Relaxed structures from a DFT study of N at the coincidence interface of Mo(110) with N-terminated WC-type TaN(0001)

They can include metastable forms and reference structures, such as a clean host or a free molecule. Learned potentials proposed many of the starting structures, and made any amorphous part.

A periodic cell (Mo89N57Ta42), relaxed in r2SCAN with the first 43 atoms held:
188
Lattice="0 7.7175 0 -13.6428 0 0 0.6107 1.8029 22.695" pbc="T T T"
Ta -2.503 2.002 19.205
Ta -5.38 2.527 19.199
Ta -0.578 4.255 19.222
Ta -3.467 4.739 19.202
Ta -6.343 5.292 19.223
Ta -1.54 6.986 19.209
Ta -4.421 7.488 19.194
Ta -7.311 8.058 19.226
Ta 0.396 9.234 19.241
Ta -8.296 3.112 19.259
Ta -11.268 3.704 19.316
Ta -9.288 5.874 19.284
Ta -12.262 6.477 19.276
Ta -10.272 8.638 19.3
N -6.949 1.996 20.497
N -7.91 4.771 20.52
N -5.987 6.945 20.514
N -8.869 7.511 20.513
N -9.873 2.564 20.58
N -13.005 3.226 20.629
N -2.207 3.646 20.614
N -5.044 4.138 20.58
N -0.305 5.943 20.621
N -3.147 6.373 20.606
N -12.034 8.201 20.637
N -1.248 8.647 20.626
N -4.09 9.1 20.596
N -10.993 5.407 20.696
Mo -2.553 1.939 22.058
Mo -5.4 2.187 22.071
Mo -0.736 4.326 22.074
Mo -3.5 4.634 22.053
Mo -12.505 6.724 22.143
Mo -1.613 6.983 22.061
Mo -4.436 7.294 22.051
Mo 0.211 9.377 22.099
Mo -10.798 1.793 22.237
Mo -8.129 2.03 22.219
Mo -9.119 4.539 22.16
Mo -6.352 4.677 22.176
Mo -9.86 7.12 22.222
Mo -7.203 7.239 22.205
Mo -11.783 4.179 22.285
Mo -2.38 1.393 1.624
Mo -7.857 1.474 1.625
Mo -5.099 1.474 1.611
Mo -6.014 4.049 1.607
Mo -3.281 4.001 1.607
Mo -1.466 6.497 1.635
Mo -6.922 6.623 1.628
Mo -4.193 6.602 1.6
Mo -13.326 1.304 1.748
Mo -11.497 3.917 1.742
Mo -0.561 3.898 1.673
Mo -8.784 4.018 1.657
Mo -12.418 6.46 1.73
Mo -9.68 6.57 1.735
Mo -10.59 1.382 1.761
Mo -9.66 2.675 3.936
Mo -6.941 2.723 3.879
Mo -4.221 2.728 3.856
Mo -1.506 2.711 3.898
Mo -10.572 5.245 3.942
Mo -13.327 5.258 3.924
Mo -7.84 5.273 3.894
Mo -5.127 5.303 3.867
Mo -2.408 5.284 3.873
Mo -8.746 7.83 3.928
Mo -0.594 7.838 3.915
Mo -6.035 7.877 3.868
Mo -3.312 7.863 3.865
Mo -12.416 2.679 3.956
Mo -11.496 7.816 3.956
Mo -13.334 1.425 6.148
Mo -10.591 1.378 6.145
Mo -7.848 1.36 6.135
Mo -5.136 1.397 6.079
Mo -2.399 1.426 6.09
Mo -8.756 3.94 6.143
Mo -6.043 3.942 6.091
Mo -11.521 3.981 6.135
Mo -3.31 3.992 6.093
Mo -0.599 4.003 6.139
Mo -9.679 6.509 6.132
Mo -6.944 6.516 6.123
Mo -4.22 6.543 6.075
Mo -1.497 6.573 6.111
Mo -12.427 6.553 6.151
Mo -9.767 2.665 8.33
Mo -4.199 2.706 8.274
Mo -7.857 5.13 8.341
Mo -5.125 5.183 8.326
Mo -3.274 7.914 8.295
Mo -6.967 2.47 8.42
Mo -12.406 2.705 8.4
Mo -1.489 2.806 8.382
Mo -10.576 5.215 8.38
Mo -13.294 5.309 8.405
Mo -2.386 5.375 8.353
Mo -8.778 7.707 8.389
Mo -5.97 7.672 8.36
Mo -11.503 7.806 8.373
Mo -0.573 7.924 8.397
N -8.562 1.623 9.664
Mo -10.379 1.006 10.618
Mo -13.178 1.424 10.63
Mo -2.455 1.818 10.618
Mo -5.319 2.601 10.643
Mo -8.328 3.442 10.609
Mo -11.259 3.779 10.638
Mo -0.5 4.116 10.62
Mo -3.397 4.603 10.635
Mo -12.213 6.459 10.643
Mo -1.449 6.817 10.613
Mo -4.322 7.431 10.637
Mo -7.207 8.097 10.633
Mo -6.336 5.395 10.653
Mo -9.306 6.027 10.662
N -4.104 1.424 12.025
N -2.129 3.597 12.035
N -3.103 6.351 12.026
N -1.155 8.572 12.042
N -7.022 2.077 12.066
N -9.971 2.665 12.067
N -12.862 3.121 12.063
N -5.093 4.23 12.051
N -8.018 4.886 12.095
N -10.923 5.389 12.067
N -0.181 5.841 12.059
N -6.047 7.003 12.079
N -8.997 7.597 12.097
N -11.894 8.112 12.066
Ta -2.477 1.981 13.449
Ta -13.199 1.465 13.472
Ta -5.409 2.567 13.454
Ta -8.335 3.159 13.457
Ta -11.254 3.701 13.48
Ta -0.526 4.203 13.462
Ta -3.451 4.74 13.452
Ta -6.382 5.345 13.474
Ta -9.313 5.926 13.491
Ta -12.225 6.442 13.48
Ta -1.497 6.948 13.454
Ta -4.422 7.509 13.455
Ta -7.361 8.116 13.46
Ta -10.282 8.677 13.473
N -4.103 1.452 14.888
N -7.036 2.032 14.903
N -9.956 2.594 14.927
N -12.87 3.125 14.921
N -2.151 3.653 14.892
N -5.079 4.216 14.896
N -8.011 4.793 14.921
N -10.931 5.345 14.937
N -0.2 5.872 14.91
N -3.124 6.408 14.889
N -6.056 6.984 14.903
N -8.986 7.56 14.928
N -11.898 8.096 14.926
N -1.176 8.62 14.898
Ta -2.48 2.005 16.328
Ta -5.406 2.557 16.328
Ta -0.532 4.224 16.347
Ta -3.455 4.758 16.326
Ta -6.383 5.318 16.344
Ta -1.506 6.972 16.335
Ta -4.429 7.514 16.325
Ta -7.358 8.082 16.348
Ta -13.201 1.475 16.36
Ta -8.334 3.127 16.362
Ta -11.255 3.686 16.389
Ta -9.309 5.887 16.381
Ta -12.228 6.44 16.377
Ta -10.282 8.648 16.383
N -4.099 1.443 17.749
N -7.023 2.008 17.766
N -9.959 2.578 17.825
N -12.883 3.146 17.807
N -2.162 3.661 17.762
N -5.072 4.199 17.757
N -8.003 4.77 17.788
N -10.94 5.339 17.838
N -0.216 5.892 17.788
N -3.13 6.406 17.752
N -6.044 6.959 17.757
N -8.983 7.531 17.802
N -11.912 8.105 17.818
N -1.189 8.636 17.772

A periodic cell (Mo89N57Ta42), relaxed in r2SCAN with the first 43 atoms held:
188
Lattice="0 7.7175 0 -13.6428 0 0 0.6107 1.8029 22.695" pbc="T T T"
Ta -2.503 2.002 19.205
Ta -5.38 2.527 19.199
Ta -0.578 4.255 19.222
Ta -3.467 4.739 19.202
Ta -6.343 5.292 19.223
Ta -1.54 6.986 19.209
Ta -4.421 7.488 19.194
Ta -7.311 8.058 19.226
Ta 0.396 9.234 19.241
Ta -8.296 3.112 19.259
Ta -11.268 3.704 19.316
Ta -9.288 5.874 19.284
Ta -12.262 6.477 19.276
Ta -10.272 8.638 19.3
N -6.949 1.996 20.497
N -7.91 4.771 20.52
N -5.987 6.945 20.514
N -8.869 7.511 20.513
N -9.873 2.564 20.58
N -13.005 3.226 20.629
N -2.207 3.646 20.614
N -5.044 4.138 20.58
N -0.305 5.943 20.621
N -3.147 6.373 20.606
N -12.034 8.201 20.637
N -1.248 8.647 20.626
N -4.09 9.1 20.596
N -10.993 5.407 20.696
Mo -2.553 1.939 22.058
Mo -5.4 2.187 22.071
Mo -0.736 4.326 22.074
Mo -3.5 4.634 22.053
Mo -12.505 6.724 22.143
Mo -1.613 6.983 22.061
Mo -4.436 7.294 22.051
Mo 0.211 9.377 22.099
Mo -10.798 1.793 22.237
Mo -8.129 2.03 22.219
Mo -9.119 4.539 22.16
Mo -6.352 4.677 22.176
Mo -9.86 7.12 22.222
Mo -7.203 7.239 22.205
Mo -11.783 4.179 22.285
Mo -2.388 1.405 1.625
Mo -7.863 1.483 1.625
Mo -5.105 1.485 1.61
Mo -3.286 4.013 1.605
Mo -6.021 4.059 1.607
Mo -1.469 6.509 1.635
Mo -6.928 6.632 1.627
Mo -4.198 6.612 1.6
Mo -11.502 3.928 1.743
Mo -0.57 3.91 1.671
Mo -8.789 4.026 1.656
Mo -12.424 6.47 1.73
Mo -9.685 6.579 1.736
Mo -13.329 1.317 1.751
Mo -10.595 1.394 1.758
Mo -9.665 2.695 3.936
Mo -6.951 2.744 3.883
Mo -1.515 2.731 3.896
Mo -4.23 2.752 3.856
Mo -13.335 5.276 3.927
Mo -10.582 5.265 3.944
Mo -7.851 5.296 3.895
Mo -5.134 5.327 3.864
Mo -2.42 5.31 3.876
Mo -8.755 7.852 3.925
Mo -6.045 7.902 3.867
Mo -3.321 7.885 3.863
Mo -0.607 7.863 3.912
Mo -12.427 2.697 3.95
Mo -11.499 7.836 3.957
Mo -10.606 1.407 6.143
Mo -7.864 1.402 6.143
Mo -5.141 1.423 6.07
Mo -13.351 1.45 6.146
Mo -2.414 1.458 6.092
Mo -11.521 3.993 6.142
Mo -8.774 3.967 6.142
Mo -6.058 3.992 6.086
Mo -3.317 4.026 6.086
Mo -0.616 4.037 6.135
Mo -9.677 6.548 6.145
Mo -6.957 6.541 6.116
Mo -12.453 6.596 6.127
Mo -4.235 6.587 6.084
Mo -1.518 6.607 6.116
Mo -4.196 2.769 8.274
Mo -10.711 5.316 8.325
Mo -5.133 5.266 8.3
Mo -8.785 7.757 8.347
Mo -3.304 7.972 8.318
Mo -9.709 2.64 8.404
Mo -6.908 2.553 8.366
Mo -12.43 2.733 8.378
Mo -1.5 2.838 8.385
Mo -7.896 5.094 8.417
Mo -13.342 5.352 8.397
Mo -2.417 5.421 8.362
Mo -6.054 7.755 8.354
Mo -11.499 7.858 8.387
Mo -0.582 7.95 8.397
N -9.502 4.315 9.66
Mo -13.167 1.441 10.636
Mo -2.416 1.807 10.611
Mo -5.284 2.523 10.642
Mo -8.149 3.104 10.64
Mo -11.331 3.714 10.617
Mo -0.496 4.116 10.62
Mo -3.413 4.567 10.632
Mo -9.277 6.147 10.605
Mo -12.219 6.483 10.633
Mo -1.458 6.813 10.612
Mo -4.348 7.382 10.638
Mo -10.255 1.024 10.658
Mo -6.302 5.372 10.654
Mo -7.303 8.142 10.662
N -4.08 1.388 12.024
N -2.119 3.583 12.035
N -5.08 4.192 12.043
N -3.098 6.332 12.026
N -1.143 8.564 12.048
N -7.005 2.03 12.096
N -9.95 2.609 12.09
N -12.851 3.113 12.059
N -7.98 4.821 12.069
N -10.929 5.39 12.065
N -0.18 5.84 12.056
N -6.06 6.987 12.065
N -8.974 7.615 12.087
N -11.879 8.109 12.064
Ta -2.465 1.967 13.449
Ta -13.188 1.455 13.471
Ta -5.39 2.543 13.464
Ta -8.324 3.141 13.47
Ta -11.242 3.692 13.472
Ta -0.519 4.195 13.463
Ta -3.443 4.724 13.451
Ta -6.376 5.318 13.465
Ta -9.298 5.897 13.462
Ta -12.216 6.432 13.473
Ta -1.492 6.936 13.453
Ta -4.418 7.489 13.454
Ta -7.347 8.091 13.483
Ta -10.273 8.661 13.49
N -4.093 1.436 14.89
N -7.025 2.016 14.914
N -9.951 2.585 14.932
N -12.861 3.118 14.918
N -2.143 3.643 14.891
N -5.072 4.2 14.896
N -8.005 4.779 14.915
N -10.92 5.334 14.926
N -0.194 5.863 14.909
N -3.119 6.396 14.888
N -6.048 6.965 14.905
N -8.979 7.538 14.927
N -11.893 8.086 14.929
N -1.168 8.611 14.899
Ta -2.475 1.997 16.328
Ta -5.401 2.547 16.332
Ta -0.526 4.217 16.346
Ta -3.45 4.749 16.326
Ta -6.378 5.308 16.343
Ta -1.501 6.965 16.335
Ta -4.424 7.504 16.325
Ta -13.196 1.468 16.36
Ta -8.329 3.117 16.365
Ta -11.25 3.679 16.387
Ta -9.304 5.877 16.375
Ta -12.223 6.433 16.374
Ta -7.354 8.07 16.354
Ta -10.278 8.638 16.386
N -4.096 1.437 17.75
N -7.021 2.003 17.768
N -9.957 2.573 17.826
N -12.88 3.143 17.806
N -2.159 3.657 17.762
N -5.07 4.195 17.757
N -8 4.766 17.787
N -10.937 5.335 17.836
N -0.212 5.889 17.787
N -3.127 6.402 17.752
N -6.041 6.952 17.758
N -8.981 7.523 17.802
N -11.91 8.101 17.818
N -1.186 8.632 17.772

A periodic cell (Mo89N57Ta42), relaxed in r2SCAN with the first 43 atoms held:
188
Lattice="0 7.7175 0 -13.6428 0 0 0.6107 1.8029 22.695" pbc="T T T"
Ta -2.503 2.002 19.205
Ta -5.38 2.527 19.199
Ta -0.578 4.255 19.222
Ta -3.467 4.739 19.202
Ta -6.343 5.292 19.223
Ta -1.54 6.986 19.209
Ta -4.421 7.488 19.194
Ta -7.311 8.058 19.226
Ta 0.396 9.234 19.241
Ta -8.296 3.112 19.259
Ta -11.268 3.704 19.316
Ta -9.288 5.874 19.284
Ta -12.262 6.477 19.276
Ta -10.272 8.638 19.3
N -6.949 1.996 20.497
N -7.91 4.771 20.52
N -5.987 6.945 20.514
N -8.869 7.511 20.513
N -9.873 2.564 20.58
N -13.005 3.226 20.629
N -2.207 3.646 20.614
N -5.044 4.138 20.58
N -0.305 5.943 20.621
N -3.147 6.373 20.606
N -12.034 8.201 20.637
N -1.248 8.647 20.626
N -4.09 9.1 20.596
N -10.993 5.407 20.696
Mo -2.553 1.939 22.058
Mo -5.4 2.187 22.071
Mo -0.736 4.326 22.074
Mo -3.5 4.634 22.053
Mo -12.505 6.724 22.143
Mo -1.613 6.983 22.061
Mo -4.436 7.294 22.051
Mo 0.211 9.377 22.099
Mo -10.798 1.793 22.237
Mo -8.129 2.03 22.219
Mo -9.119 4.539 22.16
Mo -6.352 4.677 22.176
Mo -9.86 7.12 22.222
Mo -7.203 7.239 22.205
Mo -11.783 4.179 22.285
Mo -2.374 1.381 1.625
Mo -7.852 1.465 1.626
Mo -5.093 1.462 1.61
Mo -6.008 4.039 1.608
Mo -3.274 3.991 1.605
Mo -1.457 6.485 1.635
Mo -6.917 6.614 1.627
Mo -4.186 6.591 1.601
Mo -11.492 3.908 1.743
Mo -0.558 3.887 1.675
Mo -8.78 4.009 1.656
Mo -12.415 6.448 1.726
Mo -9.675 6.56 1.736
Mo -13.317 1.293 1.75
Mo -10.586 1.372 1.759
Mo -9.65 2.654 3.934
Mo -6.93 2.699 3.876
Mo -4.212 2.704 3.858
Mo -1.494 2.688 3.897
Mo -13.314 5.235 3.927
Mo -10.569 5.227 3.941
Mo -7.831 5.251 3.896
Mo -5.115 5.28 3.866
Mo -2.398 5.264 3.874
Mo -8.739 7.81 3.93
Mo -3.301 7.841 3.864
Mo -0.583 7.82 3.916
Mo -6.024 7.858 3.867
Mo -12.407 2.66 3.953
Mo -11.483 7.798 3.963
Mo -7.831 1.334 6.136
Mo -5.123 1.349 6.083
Mo -10.588 1.365 6.141
Mo -2.388 1.393 6.094
Mo -8.758 3.901 6.123
Mo -6.029 3.919 6.09
Mo -3.294 3.949 6.085
Mo -0.58 3.971 6.133
Mo -9.66 6.481 6.139
Mo -6.926 6.477 6.12
Mo -4.213 6.52 6.082
Mo -1.481 6.542 6.108
Mo -13.318 1.394 6.154
Mo -11.5 3.94 6.154
Mo -12.41 6.53 6.154
Mo -6.925 2.51 8.346
Mo -4.189 2.634 8.291
Mo -5.036 5.099 8.331
Mo -2.358 5.328 8.331
Mo -8.825 7.733 8.334
Mo -3.274 7.862 8.285
Mo -9.655 2.574 8.367
Mo -12.362 2.664 8.408
Mo -1.462 2.766 8.378
Mo -7.842 5.056 8.37
Mo -10.578 5.165 8.367
Mo -13.287 5.285 8.406
Mo -6.039 7.577 8.417
Mo -11.473 7.776 8.396
Mo -0.561 7.897 8.396
N -7.63 6.645 9.67
Mo -10.301 1.072 10.639
Mo -13.185 1.424 10.629
Mo -2.446 1.845 10.625
Mo -5.359 2.624 10.643
Mo -11.257 3.754 10.647
Mo -0.489 4.118 10.62
Mo -3.37 4.643 10.633
Mo -6.256 5.365 10.622
Mo -9.429 6.01 10.614
Mo -12.222 6.446 10.638
Mo -1.487 6.814 10.614
Mo -4.344 7.522 10.641
Mo -7.377 8.446 10.615
Mo -8.352 3.301 10.663
N -4.119 1.465 12.036
N -2.133 3.612 12.035
N -3.124 6.379 12.019
N -1.164 8.585 12.042
N -7.06 2.152 12.102
N -9.966 2.666 12.068
N -12.864 3.122 12.067
N -5.086 4.253 12.057
N -8.042 4.862 12.101
N -10.938 5.392 12.07
N -0.192 5.848 12.053
N -6.063 7.045 12.062
N -9.014 7.655 12.067
N -11.902 8.121 12.068
Ta -4.441 7.533 13.447
Ta -13.205 1.472 13.471
Ta -2.485 1.996 13.451
Ta -5.415 2.597 13.463
Ta -8.351 3.188 13.489
Ta -11.264 3.712 13.487
Ta -0.531 4.214 13.463
Ta -3.455 4.759 13.451
Ta -6.396 5.37 13.452
Ta -9.321 5.941 13.472
Ta -12.236 6.452 13.481
Ta -1.51 6.96 13.452
Ta -7.371 8.134 13.451
Ta -10.293 8.685 13.482
N -4.11 1.467 14.889
N -7.042 2.047 14.911
N -9.967 2.605 14.938
N -12.876 3.133 14.922
N -2.156 3.665 14.893
N -5.087 4.236 14.894
N -8.019 4.816 14.922
N -10.935 5.356 14.934
N -0.208 5.881 14.909
N -3.134 6.422 14.887
N -6.066 6.999 14.894
N -8.991 7.568 14.922
N -11.906 8.103 14.929
N -1.183 8.63 14.898
Ta -2.485 2.013 16.328
Ta -5.411 2.568 16.33
Ta -0.537 4.231 16.347
Ta -3.46 4.767 16.325
Ta -6.387 5.33 16.339
Ta -1.511 6.98 16.334
Ta -4.435 7.524 16.321
Ta -7.363 8.092 16.346
Ta 0.437 1.481 16.36
Ta -8.339 3.137 16.37
Ta -11.26 3.693 16.392
Ta -9.313 5.896 16.378
Ta -12.233 6.447 16.377
Ta -10.287 8.654 16.385
N -4.102 1.447 17.749
N -7.026 2.012 17.768
N -9.962 2.582 17.828
N -12.886 3.149 17.807
N -2.164 3.665 17.762
N -5.075 4.205 17.756
N -8.005 4.778 17.789
N -10.941 5.344 17.838
N -0.218 5.896 17.788
N -3.132 6.412 17.752
N -6.046 6.964 17.755
N -8.985 7.535 17.802
N -11.915 8.109 17.819
N -1.192 8.639 17.772

A periodic cell (Mo89N57Ta42), relaxed in r2SCAN with the first 43 atoms held:
188
Lattice="0 7.7175 0 -13.6428 0 0 0.6107 1.8029 22.695" pbc="T T T"
Ta -2.503 2.002 19.205
Ta -5.38 2.527 19.199
Ta -0.578 4.255 19.222
Ta -3.467 4.739 19.202
Ta -6.343 5.292 19.223
Ta -1.54 6.986 19.209
Ta -4.421 7.488 19.194
Ta -7.311 8.058 19.226
Ta 0.396 9.234 19.241
Ta -8.296 3.112 19.259
Ta -11.268 3.704 19.316
Ta -9.288 5.874 19.284
Ta -12.262 6.477 19.276
Ta -10.272 8.638 19.3
N -6.949 1.996 20.497
N -7.91 4.771 20.52
N -5.987 6.945 20.514
N -8.869 7.511 20.513
N -9.873 2.564 20.58
N -13.005 3.226 20.629
N -2.207 3.646 20.614
N -5.044 4.138 20.58
N -0.305 5.943 20.621
N -3.147 6.373 20.606
N -12.034 8.201 20.637
N -1.248 8.647 20.626
N -4.09 9.1 20.596
N -10.993 5.407 20.696
Mo -2.553 1.939 22.058
Mo -5.4 2.187 22.071
Mo -0.736 4.326 22.074
Mo -3.5 4.634 22.053
Mo -12.505 6.724 22.143
Mo -1.613 6.983 22.061
Mo -4.436 7.294 22.051
Mo 0.211 9.377 22.099
Mo -10.798 1.793 22.237
Mo -8.129 2.03 22.219
Mo -9.119 4.539 22.16
Mo -6.352 4.677 22.176
Mo -9.86 7.12 22.222
Mo -7.203 7.239 22.205
Mo -11.783 4.179 22.285
Mo -2.392 1.417 1.625
Mo -7.867 1.491 1.624
Mo -5.11 1.495 1.608
Mo -3.294 4.026 1.606
Mo -6.025 4.07 1.605
Mo -1.477 6.523 1.633
Mo -6.934 6.642 1.626
Mo -4.203 6.625 1.598
Mo -11.507 3.939 1.742
Mo -0.571 3.923 1.673
Mo -8.794 4.036 1.657
Mo -12.428 6.481 1.731
Mo -9.69 6.588 1.736
Mo -13.336 1.329 1.752
Mo -10.599 1.406 1.759
Mo -9.672 2.716 3.933
Mo -6.962 2.77 3.878
Mo -4.24 2.774 3.852
Mo -1.529 2.757 3.892
Mo -13.346 5.296 3.924
Mo -10.587 5.287 3.944
Mo -7.861 5.318 3.9
Mo -2.428 5.331 3.874
Mo -5.144 5.351 3.864
Mo -8.767 7.875 3.925
Mo -6.052 7.924 3.866
Mo -3.334 7.911 3.864
Mo -0.615 7.881 3.916
Mo -12.431 2.719 3.951
Mo -11.51 7.858 3.958
Mo -10.607 1.446 6.148
Mo -7.874 1.425 6.138
Mo -13.382 1.497 6.118
Mo -5.157 1.465 6.077
Mo -2.436 1.494 6.095
Mo -11.532 4.024 6.144
Mo -6.061 4.017 6.073
Mo -3.329 4.061 6.085
Mo -0.63 4.064 6.134
Mo -12.45 6.609 6.138
Mo -9.698 6.575 6.143
Mo -6.975 6.59 6.11
Mo -4.242 6.621 6.081
Mo -1.534 6.645 6.116
Mo -8.79 4.008 6.153
Mo -4.223 2.833 8.287
Mo -5.128 5.332 8.287
Mo -6.066 7.831 8.333
Mo -11.65 7.971 8.318
Mo -3.338 8.024 8.332
Mo -6.98 2.628 8.368
Mo -9.709 2.671 8.351
Mo -12.424 2.79 8.394
Mo -1.51 2.871 8.386
Mo -7.852 5.164 8.357
Mo -10.638 5.294 8.418
Mo -13.359 5.379 8.377
Mo -2.427 5.459 8.369
Mo -8.824 7.725 8.424
Mo -0.632 7.997 8.39
N -10.443 7.002 9.656
Mo -10.229 1.131 10.605
Mo -13.177 1.468 10.627
Mo -2.421 1.801 10.605
Mo -5.309 2.477 10.64
Mo -0.481 4.141 10.627
Mo -3.381 4.542 10.621
Mo -9.09 5.824 10.649
Mo -12.285 6.421 10.613
Mo -1.458 6.814 10.612
Mo -4.367 7.335 10.639
Mo -8.269 3.161 10.669
Mo -11.206 3.731 10.654
Mo -6.263 5.314 10.655
Mo -7.283 8.129 10.664
N -4.076 1.366 12.019
N -2.107 3.574 12.038
N -5.058 4.156 12.039
N -3.087 6.315 12.027
N -1.143 8.563 12.046
N -7.024 2.021 12.078
N -9.929 2.622 12.081
N -12.838 3.11 12.059
N -7.959 4.769 12.111
N -10.903 5.335 12.081
N -0.168 5.832 12.05
N -6.05 6.958 12.06
N -8.937 7.559 12.071
N -11.886 8.112 12.062
Ta -2.461 1.954 13.446
Ta -3.432 4.708 13.449
Ta -13.18 1.445 13.464
Ta -5.387 2.524 13.459
Ta -8.311 3.118 13.494
Ta -11.234 3.677 13.487
Ta -0.509 4.185 13.461
Ta -6.357 5.296 13.476
Ta -9.287 5.88 13.478
Ta -12.203 6.423 13.464
Ta -1.484 6.928 13.453
Ta -4.41 7.472 13.453
Ta -7.343 8.068 13.476
Ta -10.26 8.635 13.465
N -4.088 1.425 14.887
N -7.016 1.999 14.916
N -9.945 2.566 14.933
N -12.857 3.108 14.92
N -2.136 3.633 14.891
N -5.062 4.185 14.897
N -7.994 4.765 14.927
N -10.915 5.326 14.931
N -0.185 5.857 14.905
N -3.111 6.385 14.887
N -6.04 6.951 14.905
N -8.973 7.526 14.924
N -11.883 8.075 14.919
N -1.162 8.602 14.896
Ta -2.47 1.99 16.327
Ta -5.395 2.537 16.332
Ta -0.521 4.211 16.346
Ta -3.444 4.741 16.326
Ta -6.372 5.299 16.347
Ta -1.496 6.959 16.333
Ta -4.419 7.496 16.325
Ta -13.191 1.461 16.357
Ta -8.324 3.106 16.372
Ta -11.246 3.671 16.39
Ta -9.299 5.868 16.379
Ta -12.218 6.426 16.371
Ta -7.348 8.061 16.353
Ta -10.274 8.629 16.381
N -4.093 1.433 17.749
N -7.017 1.997 17.769
N -9.955 2.567 17.826
N -12.878 3.139 17.806
N -2.156 3.653 17.762
N -5.066 4.189 17.757
N -7.998 4.762 17.79
N -10.935 5.331 17.836
N -0.209 5.886 17.787
N -3.124 6.398 17.752
N -6.038 6.948 17.758
N -8.979 7.519 17.801
N -11.907 8.097 17.816
N -1.183 8.628 17.771
